Relaxed structures from a DFT study of the reaction BCl3(g) → BCl2* + Cl* (dissociative adsorption) at neighbouring atoms of two dimers in one row (bare Ge and bare Ge) on otherwise H-covered Si(001)-2×1

They can include metastable forms and reference structures, such as a clean host or a free molecule. Learned potentials proposed many of the starting structures, and made any amorphous part.

A slab (Ge2H46Si110), relaxed in r2SCAN+rVV10 with the first 64 atoms held:
158
Lattice="15.3748 0 0 0 15.3748 0 0 0 27.5" pbc="T T F"
H 1.922 0.789 6
H 5.766 0.789 6
H 9.609 0.789 6
H 13.453 0.789 6
H 1.922 3.055 6
H 5.766 3.055 6
H 9.609 3.055 6
H 13.453 3.055 6
H 1.922 4.633 6
H 5.766 4.633 6
H 9.609 4.633 6
H 13.453 4.633 6
H 1.922 6.899 6
H 5.766 6.899 6
H 9.609 6.899 6
H 13.453 6.899 6
H 1.922 8.476 6
H 5.766 8.476 6
H 9.609 8.476 6
H 13.453 8.476 6
H 1.922 10.742 6
H 5.766 10.742 6
H 9.609 10.742 6
H 13.453 10.742 6
H 1.922 12.32 6
H 5.766 12.32 6
H 9.609 12.32 6
H 13.453 12.32 6
H 1.922 14.586 6
H 5.766 14.586 6
H 9.609 14.586 6
H 13.453 14.586 6
Si 1.922 1.922 6.968
Si 5.766 1.922 6.968
Si 9.609 1.922 6.968
Si 13.453 1.922 6.968
Si 1.922 5.766 6.968
Si 5.766 5.766 6.968
Si 9.609 5.766 6.968
Si 13.453 5.766 6.968
Si 1.922 9.609 6.968
Si 5.766 9.609 6.968
Si 9.609 9.609 6.968
Si 13.453 9.609 6.968
Si 1.922 13.453 6.968
Si 5.766 13.453 6.968
Si 9.609 13.453 6.968
Si 13.453 13.453 6.968
Si 0 1.922 8.327
Si 3.844 1.922 8.327
Si 7.687 1.922 8.327
Si 11.531 1.922 8.327
Si 0 5.766 8.327
Si 3.844 5.766 8.327
Si 7.687 5.766 8.327
Si 11.531 5.766 8.327
Si 0 9.609 8.327
Si 3.844 9.609 8.327
Si 7.687 9.609 8.327
Si 11.531 9.609 8.327
Si 0 13.453 8.327
Si 3.844 13.453 8.327
Si 7.687 13.453 8.327
Si 11.531 13.453 8.327
Si 3.875 0.001 9.682
Si 7.656 0 9.684
Si 11.568 0 9.681
Si 15.344 0.001 9.682
Si 3.875 3.843 9.681
Si 7.656 3.844 9.684
Si 11.567 3.843 9.681
Si 15.344 3.843 9.682
Si 3.875 7.687 9.683
Si 7.657 7.689 9.688
Si 11.559 7.689 9.689
Si 15.341 7.687 9.683
Si 3.875 11.531 9.683
Si 7.657 11.53 9.688
Si 11.558 11.529 9.689
Si 15.341 11.532 9.683
Si 1.922 0 10.957
Si 9.614 0 10.954
Si 1.922 3.843 10.957
Si 9.613 3.843 10.954
Si 1.921 7.687 10.957
Si 9.605 7.694 10.976
Si 1.92 11.532 10.957
Si 9.605 11.525 10.976
Si 5.763 0.003 11.12
Si 13.457 0.002 11.121
Si 5.763 3.84 11.12
Si 13.456 3.841 11.121
Si 5.764 7.685 11.125
Si 13.454 7.686 11.124
Si 5.764 11.533 11.125
Si 13.453 11.533 11.124
Si 1.922 1.922 12.273
Si 9.612 1.922 12.268
Si 1.921 5.765 12.273
Si 9.614 5.766 12.277
Si 1.919 9.609 12.272
Si 9.614 9.61 12.318
Si 1.921 13.453 12.273
Si 9.614 13.454 12.277
Si 5.764 1.922 12.525
Si 13.454 1.922 12.525
Si 5.758 5.76 12.521
Si 13.457 5.76 12.522
Si 5.749 9.609 12.523
Si 13.46 9.609 12.522
Si 5.758 13.458 12.521
Si 13.457 13.458 12.522
Si 0.109 1.922 13.766
Si 3.735 1.922 13.767
Si 7.798 1.921 13.758
Si 11.423 1.922 13.763
Si 7.785 5.728 13.752
Si 0.109 5.764 13.766
Si 3.732 5.764 13.767
Si 11.432 5.759 13.766
Si 0.11 9.609 13.767
Si 3.726 9.609 13.768
Si 7.756 9.609 13.784
Si 11.45 9.61 13.786
Si 0.109 13.454 13.766
Si 3.732 13.454 13.767
Si 7.785 13.489 13.752
Si 11.432 13.459 13.765
Si 0.717 0.001 14.986
Si 3.125 0.001 14.987
Si 8.405 0.013 14.983
Si 10.813 0.003 14.986
Si 0.717 3.843 14.986
Si 3.125 3.843 14.987
Si 8.405 3.829 14.983
Si 10.813 3.84 14.986
Si 0.716 7.686 14.985
Si 3.125 7.686 14.987
Ge 8.408 7.666 14.999
Si 10.863 7.68 14.993
Si 0.716 11.532 14.985
Si 3.124 11.533 14.987
Si 10.863 11.538 14.993
Ge 8.408 11.552 15
H 0.181 0 16.38
H 3.661 0.001 16.381
H 7.865 0.01 16.375
H 11.348 0.006 16.38
H 0.181 3.843 16.38
H 3.662 3.844 16.381
H 7.865 3.833 16.374
H 11.348 3.838 16.379
H 0.18 7.686 16.379
H 3.66 7.688 16.38
H 11.398 7.666 16.386
H 0.18 11.531 16.379
H 3.66 11.532 16.38
H 11.398 11.553 16.386

A slab (BCl3Ge2H46Si110), relaxed in r2SCAN+rVV10 with the first 64 atoms held:
162
Lattice="15.3748 0 0 0 15.3748 0 0 0 27.5" pbc="T T F"
H 1.922 0.789 6
H 5.766 0.789 6
H 9.609 0.789 6
H 13.453 0.789 6
H 1.922 3.055 6
H 5.766 3.055 6
H 9.609 3.055 6
H 13.453 3.055 6
H 1.922 4.633 6
H 5.766 4.633 6
H 9.609 4.633 6
H 13.453 4.633 6
H 1.922 6.899 6
H 5.766 6.899 6
H 9.609 6.899 6
H 13.453 6.899 6
H 1.922 8.476 6
H 5.766 8.476 6
H 9.609 8.476 6
H 13.453 8.476 6
H 1.922 10.742 6
H 5.766 10.742 6
H 9.609 10.742 6
H 13.453 10.742 6
H 1.922 12.32 6
H 5.766 12.32 6
H 9.609 12.32 6
H 13.453 12.32 6
H 1.922 14.586 6
H 5.766 14.586 6
H 9.609 14.586 6
H 13.453 14.586 6
Si 1.922 1.922 6.968
Si 5.766 1.922 6.968
Si 9.609 1.922 6.968
Si 13.453 1.922 6.968
Si 1.922 5.766 6.968
Si 5.766 5.766 6.968
Si 9.609 5.766 6.968
Si 13.453 5.766 6.968
Si 1.922 9.609 6.968
Si 5.766 9.609 6.968
Si 9.609 9.609 6.968
Si 13.453 9.609 6.968
Si 1.922 13.453 6.968
Si 5.766 13.453 6.968
Si 9.609 13.453 6.968
Si 13.453 13.453 6.968
Si 0 1.922 8.327
Si 3.844 1.922 8.327
Si 7.687 1.922 8.327
Si 11.531 1.922 8.327
Si 0 5.766 8.327
Si 3.844 5.766 8.327
Si 7.687 5.766 8.327
Si 11.531 5.766 8.327
Si 0 9.609 8.327
Si 3.844 9.609 8.327
Si 7.687 9.609 8.327
Si 11.531 9.609 8.327
Si 0 13.453 8.327
Si 3.844 13.453 8.327
Si 7.687 13.453 8.327
Si 11.531 13.453 8.327
Si 3.874 0.001 9.683
Si 7.654 -0.001 9.686
Si 11.563 0 9.684
Si 15.343 0.001 9.683
Si 3.879 3.844 9.686
Si 7.653 3.845 9.687
Si 11.561 3.843 9.682
Si 15.345 3.842 9.681
Si 3.875 7.686 9.683
Si 7.654 7.688 9.687
Si 11.564 7.686 9.682
Si 15.345 7.687 9.682
Si 3.878 11.531 9.686
Si 7.653 11.531 9.687
Si 11.561 11.533 9.683
Si 15.346 11.533 9.681
Si 1.922 0 10.96
Si 9.61 -0.001 10.962
Si 1.924 3.843 10.958
Si 9.608 3.844 10.96
Si 1.923 7.687 10.961
Si 9.611 7.684 10.959
Si 1.924 11.532 10.959
Si 9.607 11.532 10.961
Si 5.761 0.005 11.125
Si 13.454 0.002 11.123
Si 5.766 3.849 11.136
Si 13.454 3.836 11.114
Si 5.761 7.682 11.127
Si 13.455 7.685 11.117
Si 5.766 11.528 11.134
Si 13.454 11.54 11.114
Si 1.922 1.923 12.275
Si 9.609 1.923 12.277
Si 1.923 5.764 12.275
Si 9.608 5.766 12.28
Si 1.925 9.611 12.276
Si 9.619 9.607 12.273
Si 1.922 13.453 12.275
Si 9.61 13.451 12.284
Si 5.763 1.924 12.533
Si 13.453 1.922 12.525
Si 5.761 5.772 12.546
Si 13.454 5.754 12.506
Si 5.749 9.597 12.533
Si 13.461 9.617 12.501
Si 5.751 13.458 12.527
Si 13.457 13.458 12.523
Si 7.792 9.569 13.743
Si 0.108 1.922 13.766
Si 3.731 1.923 13.773
Si 7.797 1.927 13.771
Si 11.423 1.923 13.768
Si 0.098 5.756 13.752
Si 3.725 5.77 13.785
Si 7.801 5.757 13.78
Si 11.436 5.755 13.753
Si 0.1 9.618 13.752
Si 3.724 9.605 13.788
Si 11.448 9.613 13.752
Si 0.109 13.454 13.767
Si 3.728 13.453 13.776
Si 7.779 13.504 13.762
Si 11.432 13.46 13.771
Ge 8.428 11.529 14.947
Si 0.714 0.001 14.988
Si 3.122 0.002 14.993
Si 8.408 0.02 15.004
Si 10.817 0.004 14.995
Si 0.71 3.845 14.986
Si 3.118 3.843 14.995
Si 8.409 3.84 14.995
Si 10.819 3.845 14.989
Si 0.671 7.687 14.961
Si 3.068 7.686 14.991
Si 10.9 7.686 14.972
Si 0.712 11.53 14.986
Si 3.121 11.532 15
Si 10.881 11.528 14.992
Ge 8.464 7.683 15.066
H 11.472 7.687 16.349
H 0.174 0.001 16.38
H 3.656 0.002 16.386
H 7.866 0.011 16.393
H 11.354 0.003 16.387
H 0.167 3.847 16.377
H 3.65 3.841 16.39
H 7.876 3.841 16.39
H 11.359 3.848 16.38
H 0.133 7.687 16.354
H 3.5 7.687 16.413
H 0.166 11.526 16.375
H 3.651 11.536 16.395
H 11.37 11.521 16.4
B 7.786 7.731 17.003
Cl 7.623 11.431 16.991
Cl 6.074 7.657 17.32
Cl 8.901 7.789 18.341

A slab (BCl3Ge2H46Si110), relaxed in r2SCAN+rVV10 with the first 64 atoms held:
162
Lattice="15.3748 0 0 0 15.3748 0 0 0 27.5" pbc="T T F"
H 1.922 0.789 6
H 5.766 0.789 6
H 9.609 0.789 6
H 13.453 0.789 6
H 1.922 3.055 6
H 5.766 3.055 6
H 9.609 3.055 6
H 13.453 3.055 6
H 1.922 4.633 6
H 5.766 4.633 6
H 9.609 4.633 6
H 13.453 4.633 6
H 1.922 6.899 6
H 5.766 6.899 6
H 9.609 6.899 6
H 13.453 6.899 6
H 1.922 8.476 6
H 5.766 8.476 6
H 9.609 8.476 6
H 13.453 8.476 6
H 1.922 10.742 6
H 5.766 10.742 6
H 9.609 10.742 6
H 13.453 10.742 6
H 1.922 12.32 6
H 5.766 12.32 6
H 9.609 12.32 6
H 13.453 12.32 6
H 1.922 14.586 6
H 5.766 14.586 6
H 9.609 14.586 6
H 13.453 14.586 6
Si 1.922 1.922 6.968
Si 5.766 1.922 6.968
Si 9.609 1.922 6.968
Si 13.453 1.922 6.968
Si 1.922 5.766 6.968
Si 5.766 5.766 6.968
Si 9.609 5.766 6.968
Si 13.453 5.766 6.968
Si 1.922 9.609 6.968
Si 5.766 9.609 6.968
Si 9.609 9.609 6.968
Si 13.453 9.609 6.968
Si 1.922 13.453 6.968
Si 5.766 13.453 6.968
Si 9.609 13.453 6.968
Si 13.453 13.453 6.968
Si 0 1.922 8.327
Si 3.844 1.922 8.327
Si 7.687 1.922 8.327
Si 11.531 1.922 8.327
Si 0 5.766 8.327
Si 3.844 5.766 8.327
Si 7.687 5.766 8.327
Si 11.531 5.766 8.327
Si 0 9.609 8.327
Si 3.844 9.609 8.327
Si 7.687 9.609 8.327
Si 11.531 9.609 8.327
Si 0 13.453 8.327
Si 3.844 13.453 8.327
Si 7.687 13.453 8.327
Si 11.531 13.453 8.327
Si 3.879 -0.001 9.686
Si 7.653 -0.001 9.687
Si 11.561 0.001 9.682
Si 15.345 0.002 9.681
Si 3.875 3.843 9.683
Si 7.654 3.844 9.686
Si 11.563 3.844 9.684
Si 15.343 3.843 9.683
Si 3.878 7.687 9.686
Si 7.652 7.688 9.687
Si 11.561 7.685 9.683
Si 15.346 7.686 9.681
Si 3.875 11.532 9.684
Si 7.653 11.531 9.687
Si 11.564 11.532 9.682
Si 15.345 11.532 9.682
Si 1.924 0.001 10.957
Si 9.608 -0.001 10.96
Si 1.922 3.844 10.96
Si 9.61 3.843 10.962
Si 1.924 7.687 10.959
Si 9.607 7.686 10.961
Si 1.923 11.531 10.961
Si 9.61 11.533 10.959
Si 13.454 0.008 11.113
Si 5.761 3.839 11.125
Si 13.454 3.841 11.122
Si 5.766 7.691 11.134
Si 13.454 7.679 11.114
Si 5.761 11.536 11.127
Si 13.455 11.534 11.117
Si 5.766 15.37 11.136
Si 1.922 1.922 12.275
Si 9.609 1.92 12.277
Si 1.922 5.766 12.275
Si 9.61 5.766 12.283
Si 1.925 9.608 12.277
Si 9.617 9.61 12.275
Si 1.922 13.455 12.274
Si 9.608 13.452 12.28
Si 5.764 1.92 12.534
Si 13.453 1.922 12.525
Si 5.752 5.761 12.527
Si 13.458 5.761 12.522
Si 5.748 9.621 12.534
Si 13.46 9.601 12.502
Si 5.762 13.446 12.546
Si 13.454 13.465 12.506
Si 7.79 9.649 13.747
Si 0.108 1.922 13.766
Si 3.731 1.921 13.773
Si 7.797 1.917 13.772
Si 11.423 1.92 13.768
Si 7.781 5.715 13.761
Si 0.109 5.765 13.767
Si 3.728 5.767 13.776
Si 11.433 5.758 13.77
Si 0.1 9.601 13.752
Si 3.723 9.614 13.79
Si 11.447 9.606 13.751
Si 3.724 13.45 13.784
Si 0.097 13.463 13.751
Si 7.802 13.462 13.781
Si 11.436 13.463 13.754
Ge 8.43 7.689 14.949
Si 0.71 -0.001 14.986
Si 3.118 0.001 14.994
Si 8.41 0.004 14.995
Si 0.714 3.843 14.988
Si 3.122 3.843 14.993
Si 8.41 3.825 15.003
Si 10.818 3.839 14.994
Si 0.711 7.688 14.986
Si 3.121 7.687 15.001
Si 10.882 7.689 14.99
Si 0.67 11.532 14.961
Si 3.066 11.535 14.991
Si 10.898 11.533 14.974
Si 10.819 15.373 14.989
Ge 8.462 11.535 15.068
H 3.65 0.004 16.389
H 7.876 0.001 16.39
H 0.174 3.843 16.38
H 3.656 3.843 16.386
H 7.867 3.833 16.392
H 11.358 3.838 16.385
H 0.165 7.691 16.375
H 3.65 7.684 16.396
H 11.372 7.695 16.398
H 0.132 11.532 16.353
H 3.496 11.542 16.414
H 11.468 11.531 16.351
H 0.167 15.371 16.377
H 11.36 15.371 16.381
Cl 7.637 7.764 16.997
B 7.777 11.489 17.001
Cl 6.063 11.407 17.308
Cl 8.881 11.582 18.346
